Relaxed structures: Pmmn Cu3Al(100) on P42/mnm MgF2(100)

3 cells of Cu3Al(100) on 5 of MgF2(100), with [001] along [010]; the film is strained by +2.0% and −1.0% in the plane and −0.2% along its normal. The learned potential PET-MAD placed the film on the substrate, for up to three pairs of terminations. DFT then relaxed up to 6 Å on each side of the interface, with the rest of the substrate held and the rest of the film rigid, and the same atoms of each slab alone.

The interface (18 Al, 54 Cu, 80 F and 40 Mg atoms), relaxed in r2SCAN+rVV10:
192
Lattice="0 4.5863 0 -15.1333 0 0 0 0 44.8" pbc="T T F"
F -12.108 1.638 7.222
F -9.081 1.638 7.222
F -6.054 1.638 7.222
F -3.028 1.638 7.222
F -0.001 1.638 7.222
Mg -13.621 2.237 8.204
Mg -10.594 2.237 8.204
Mg -7.567 2.237 8.204
Mg -4.541 2.237 8.204
Mg -1.514 2.237 8.204
F -12.107 3.308 9.051
F -9.08 3.308 9.051
F -6.054 3.308 9.051
F -3.027 3.308 9.051
F 0 3.308 9.051
F -13.621 0.953 9.664
F -10.594 0.953 9.664
F -7.567 0.953 9.664
F -4.541 0.953 9.664
F -1.514 0.953 9.664
Mg -12.107 0.003 10.542
Mg -9.081 0.003 10.542
Mg -6.054 0.003 10.542
Mg -3.027 0.003 10.542
Mg -0.001 0.003 10.542
F -13.62 3.659 11.43
F -10.594 3.659 11.43
F -7.567 3.659 11.43
F -4.54 3.659 11.43
F -1.514 3.659 11.43
F -12.107 1.375 11.951
F -9.08 1.375 11.951
F -6.053 1.375 11.951
F -3.027 1.375 11.951
F 0 1.375 11.951
Mg -13.62 2.293 12.852
Mg -10.593 2.293 12.852
Mg -7.567 2.293 12.852
Mg -4.54 2.293 12.852
Mg -1.513 2.293 12.852
F -12.107 3.198 13.757
F -9.08 3.198 13.757
F -6.053 3.198 13.757
F -3.027 3.198 13.757
F 0 3.198 13.757
F -13.62 0.905 14.24
F -10.593 0.905 14.24
F -7.567 0.905 14.24
F -4.54 0.905 14.24
F -1.513 0.905 14.24
Mg -12.107 0 15.145
Mg -9.08 0 15.145
Mg -6.053 0 15.145
Mg -3.027 0 15.145
Mg 0 0 15.145
F -13.62 3.682 16.05
F -10.593 3.682 16.05
F -7.567 3.682 16.05
F -4.54 3.682 16.05
F -1.513 3.682 16.05
F -12.107 1.388 16.533
F -9.08 1.388 16.533
F -6.053 1.388 16.533
F -3.027 1.388 16.533
F 0 1.388 16.533
Mg -13.62 2.293 17.438
Mg -10.593 2.293 17.438
Mg -7.567 2.293 17.438
Mg -4.54 2.293 17.438
Mg -1.513 2.293 17.438
F -12.107 3.198 18.343
F -9.08 3.198 18.343
F -6.053 3.198 18.343
F -3.027 3.198 18.343
F 0 3.198 18.343
F -13.62 0.905 18.826
F -10.593 0.905 18.826
F -7.567 0.905 18.826
F -4.54 0.905 18.826
F -1.513 0.905 18.826
Mg -12.107 0 19.731
Mg -9.08 0 19.731
Mg -6.053 0 19.731
Mg -3.027 0 19.731
Mg 0 0 19.731
F -13.62 3.65 20.585
F -10.574 3.643 20.628
F -7.586 3.643 20.628
F -4.54 3.65 20.585
F -1.513 3.642 20.582
F -12.098 1.331 21.204
F -6.063 1.331 21.204
F -3.027 1.349 21.168
F -0.001 1.349 21.168
F -9.08 1.352 21.201
Mg -13.631 2.338 22.023
Mg -4.53 2.338 22.023
Mg -1.514 2.303 22.024
Mg -10.575 2.288 22.095
Mg -7.585 2.288 22.095
F -12.097 3.305 22.801
F -6.064 3.305 22.801
F -2.994 3.327 22.809
F -0.034 3.327 22.809
F -9.081 3.23 23.043
F -13.664 1.067 23.517
F -4.498 1.067 23.517
F -10.564 0.96 23.633
F -7.597 0.961 23.633
F -1.514 1.021 23.573
Mg -12.183 0.02 24.247
Mg -5.978 0.02 24.247
Mg -3.028 4.576 24.334
Mg 0 4.576 24.335
Mg -9.081 4.478 24.609
F -13.646 3.556 24.944
F -4.515 3.557 24.944
F -1.514 3.515 25.112
F -10.896 3.485 25.189
F -7.266 3.485 25.188
Al -11.507 3.343 27.035
Al -6.658 3.343 27.035
Al -1.515 3.396 27.024
Cu -14.078 3.398 27.248
Cu -4.087 3.398 27.248
Cu -12.815 1.079 27.27
Cu -10.302 1.072 27.296
Cu -7.863 1.072 27.296
Cu -5.35 1.079 27.27
Cu -2.79 1.09 27.275
Cu -0.241 1.09 27.275
Cu -9.082 3.409 27.453
Cu -11.596 0.221 29.325
Cu -6.57 0.221 29.325
Al -14.123 0.267 29.326
Al -4.042 0.267 29.326
Cu -1.516 0.27 29.343
Cu -12.863 2.551 29.293
Cu -5.303 2.551 29.293
Cu -2.764 2.573 29.272
Cu -0.268 2.573 29.272
Al -9.083 0.283 29.412
Cu -10.375 2.53 29.351
Cu -7.791 2.53 29.351
Cu -12.87 1.079 31.389
Cu -10.348 1.075 31.427
Cu -7.818 1.075 31.427
Cu -5.296 1.079 31.389
Cu -2.786 1.087 31.393
Cu -0.246 1.087 31.393
Cu -14.135 3.348 31.391
Cu -9.083 3.331 31.414
Cu -4.03 3.348 31.391
Al -11.616 3.364 31.412
Al -6.551 3.364 31.412
Al -1.516 3.364 31.394
Al -14.127 0.279 33.483
Cu -11.605 0.276 33.483
Al -9.083 0.279 33.483
Cu -6.56 0.276 33.483
Al -4.038 0.279 33.483
Cu -1.516 0.276 33.483
Cu -12.864 2.561 33.484
Cu -10.346 2.564 33.482
Cu -7.819 2.561 33.484
Cu -5.301 2.564 33.482
Cu -2.775 2.561 33.484
Cu -0.257 2.564 33.482
Cu -12.877 1.096 35.547
Cu -10.341 1.09 35.545
Cu -7.833 1.096 35.547
Cu -5.297 1.09 35.545
Cu -2.789 1.096 35.547
Cu -0.253 1.09 35.545
Cu -14.134 3.393 35.541
Cu -9.089 3.393 35.541
Cu -4.045 3.393 35.541
Al -11.612 3.383 35.553
Al -6.568 3.383 35.553
Al -1.523 3.383 35.553
Cu -11.602 0.268 37.613
Cu -6.558 0.268 37.613
Cu -1.513 0.268 37.613
Cu -12.86 2.562 37.609
Cu -10.337 2.56 37.606
Cu -7.815 2.562 37.609
Cu -5.292 2.56 37.606
Cu -2.771 2.562 37.609
Cu -0.248 2.56 37.606
Al -14.124 0.264 37.704
Al -9.08 0.264 37.704
Al -4.035 0.264 37.704

The strained slab of Pmmn Cu3Al(100) alone (18 Al and 54 Cu atoms), relaxed in r2SCAN+rVV10:
72
Lattice="0 4.5863 0 -15.1333 0 0 0 0 24" pbc="T T F"
Al -11.609 3.412 6.725
Al -6.564 3.411 6.725
Al -1.52 3.412 6.725
Cu -12.873 1.105 6.823
Cu -10.345 1.105 6.823
Cu -7.828 1.104 6.823
Cu -5.301 1.105 6.823
Cu -2.784 1.105 6.823
Cu -0.257 1.105 6.823
Cu -14.131 3.395 6.817
Cu -9.087 3.395 6.817
Cu -4.042 3.394 6.817
Al -14.131 0.264 8.883
Cu -11.609 0.258 8.901
Al -9.087 0.264 8.883
Cu -6.565 0.257 8.901
Al -4.042 0.263 8.882
Cu -1.52 0.257 8.901
Cu -12.861 2.554 8.878
Cu -10.358 2.555 8.878
Cu -7.816 2.554 8.877
Cu -5.314 2.554 8.878
Cu -2.772 2.554 8.878
Cu -0.269 2.554 8.878
Cu -12.876 1.08 10.957
Cu -10.344 1.08 10.957
Cu -7.832 1.08 10.957
Cu -5.299 1.08 10.957
Cu -2.788 1.08 10.957
Cu -0.255 1.08 10.957
Cu -14.132 3.352 10.957
Al -11.61 3.366 10.965
Cu -9.088 3.352 10.957
Al -6.566 3.366 10.965
Cu -4.043 3.352 10.957
Al -1.521 3.366 10.965
Al -14.132 0.274 13.034
Cu -11.61 0.271 13.035
Al -9.087 0.274 13.034
Cu -6.565 0.271 13.035
Al -4.043 0.274 13.034
Cu -1.521 0.271 13.035
Cu -12.868 2.556 13.035
Cu -10.351 2.559 13.033
Cu -7.824 2.556 13.035
Cu -5.306 2.559 13.033
Cu -2.78 2.556 13.035
Cu -0.262 2.559 13.033
Cu -12.882 1.091 15.098
Cu -10.346 1.085 15.096
Cu -7.838 1.091 15.098
Cu -5.302 1.085 15.096
Cu -2.793 1.091 15.098
Cu -0.257 1.085 15.096
Cu -14.138 3.388 15.092
Al -11.617 3.378 15.105
Cu -9.094 3.388 15.092
Al -6.572 3.378 15.105
Cu -4.049 3.388 15.092
Al -1.528 3.378 15.105
Cu -11.607 0.263 17.164
Cu -6.562 0.263 17.164
Cu -1.518 0.263 17.164
Cu -12.864 2.556 17.16
Cu -10.341 2.554 17.157
Cu -7.82 2.556 17.16
Cu -5.297 2.554 17.157
Cu -2.776 2.556 17.16
Cu -0.252 2.554 17.157
Al -14.129 0.258 17.255
Al -9.084 0.258 17.255
Al -4.04 0.258 17.255
